Relaxed structures: MgAg2GeTe4

The Mg and Ag atoms of MgAg2GeTe4 were arranged in different patterns on the sites that they share. All patterns used one cell of 16 atoms with 6 of these sites, and the atoms and the lattice relaxed.

MgAg2GeTe4 (Fmm2), relaxed in HSE06 (VASP):
{"group": "Fmm2", "cell": {"a": 8.953, "b": 8.958, "c": 12.791}, "sites": [["Ag", "8b", 0.25, 0.25, 0.2501], ["Ge", "4a", 0, 0, 0.4999], ["Mg", "4a", 0, 0, 0.0001], ["Te", "8c", 0, 0.2342, 0.6214], ["Te", "8d", 0.2344, 0, 0.3785]]}

MgAg2GeTe4 (Fmm2), relaxed in PBEsol (VASP):
{"group": "Fmm2", "cell": {"a": 8.952, "b": 8.957, "c": 12.421}, "sites": [["Ag", "8b", 0.25, 0.25, 0.25], ["Ge", "4a", 0, 0, 0.5], ["Mg", "4a", 0, 0, 0], ["Te", "8c", 0, 0.2357, 0.6257], ["Te", "8d", 0.2357, 0, 0.3743]]}

MgAg2GeTe4 (Fmm2), relaxed in r2SCAN (VASP):
{"group": "Fmm2", "cell": {"a": 8.965, "b": 8.968, "c": 12.708}, "sites": [["Ag", "8b", 0.25, 0.25, 0.25], ["Ge", "4a", 0, 0, 0.5001], ["Mg", "4a", 0, 0, 0.9999], ["Te", "8c", 0, 0.2353, 0.6228], ["Te", "8d", 0.2352, 0, 0.3772]]}

MgAg2GeTe4 (C2), relaxed in HSE06 (VASP) (doubtful: two programs disagree under PBEsol):
{"group": "C2", "cell": {"a": 9.072, "b": 12.448, "c": 6.415, "beta": 134.97}, "sites": [["Ag", "2a", 0, 0.0002, 0], ["Ag", "2b", 0, 0.7501, 0.5], ["Ge", "2a", 0, 0.5, 0], ["Mg", "2b", 0, 0.25, 0.5], ["Te", "4c", 0.2344, 0.6206, 0.4697], ["Te", "4c", 0.2353, 0.3792, 0.0008]]}

MgAg2GeTe4 (C2), relaxed in r2SCAN (VASP) (doubtful: two programs disagree under PBEsol):
{"group": "C2", "cell": {"a": 9.054, "b": 12.439, "c": 6.404, "beta": 134.98}, "sites": [["Ag", "2a", 0, 0.0003, 0], ["Ag", "2b", 0, 0.7499, 0.5], ["Ge", "2a", 0, 0.4998, 0], ["Mg", "2b", 0, 0.25, 0.5], ["Te", "4c", 0.2354, 0.6211, 0.9974], ["Te", "4c", 0.2382, 0.3789, 0.4737]]}

MgAg2GeTe4 (Ama2), relaxed in HSE06 (VASP) (doubtful: two programs disagree under PBEsol):
{"group": "Ama2", "cell": {"a": 9.1, "b": 9.062, "c": 12.444}, "sites": [["Ag", "4a", 0, 0, 0.0027], ["Ag", "4b", 0.25, 0.2561, 0.7514], ["Ge", "4b", 0.25, 0.2368, 0.2497], ["Mg", "4a", 0, 0, 0.4976], ["Te", "4b", 0.25, 0.0112, 0.1252], ["Te", "4b", 0.25, 0.482, 0.1323], ["Te", "8c", 0.0157, 0.2527, 0.3706]]}

MgAg2GeTe4 (Ama2), relaxed in r2SCAN (VASP) (doubtful: two programs disagree under PBEsol):
{"group": "Ama2", "cell": {"a": 9.091, "b": 9.043, "c": 12.423}, "sites": [["Ag", "4a", 0, 0, 0.0021], ["Ag", "4b", 0.25, 0.2561, 0.7511], ["Ge", "4b", 0.25, 0.2361, 0.2498], ["Mg", "4a", 0, 0, 0.4985], ["Te", "4b", 0.25, 0.0092, 0.124], ["Te", "4b", 0.25, 0.4837, 0.1325], ["Te", "8c", 0.0138, 0.2529, 0.371]]}

MgAg2GeTe4 (P1), relaxed in PBEsol (VASP):
16
Lattice="-3.1523 3.155 6.2151 3.166 -3.1656 6.2275 6.3266 6.3288 0.0015" pbc="T T T"
Te 1.619 1.683 1.519
Te 4.609 4.628 1.559
Ag -0.007 3.182 3.172
Te 4.862 1.575 4.728
Te 1.575 4.784 4.657
Te 7.794 4.837 4.71
Te 4.837 7.788 4.652
Ge 0.053 6.275 6.139
Ag 3.16 3.184 6.222
Mg 3.145 9.411 6.205
Ge 6.293 6.355 6.305
Te 1.587 1.507 7.754
Te 4.809 4.791 7.751
Mg 0.054 3.183 9.34
Ag 6.3 3.184 9.317
Ag 3.202 6.323 9.284

MgAg2GeTe4 (P1), relaxed in r2SCAN (VASP):
16
Lattice="-3.1734 3.1772 6.2848 3.1951 -3.1936 6.3043 6.3691 6.3713 0.0026" pbc="T T T"
Te 1.653 1.678 1.518
Te 4.635 4.654 1.533
Mg 3.217 0.016 3.16
Ag -0.004 3.198 3.193
Te 1.567 4.83 4.726
Te 4.882 7.842 4.747
Te 4.893 1.532 4.785
Te 7.854 4.885 4.788
Ge 0.051 6.313 6.199
Ag 3.197 3.212 6.304
Mg 3.163 9.484 6.272
Ge -0.027 0.032 6.383
Te 1.569 1.51 7.849
Te 4.88 4.846 7.837
Ag 6.363 3.2 9.436
Ag 3.214 6.364 9.396
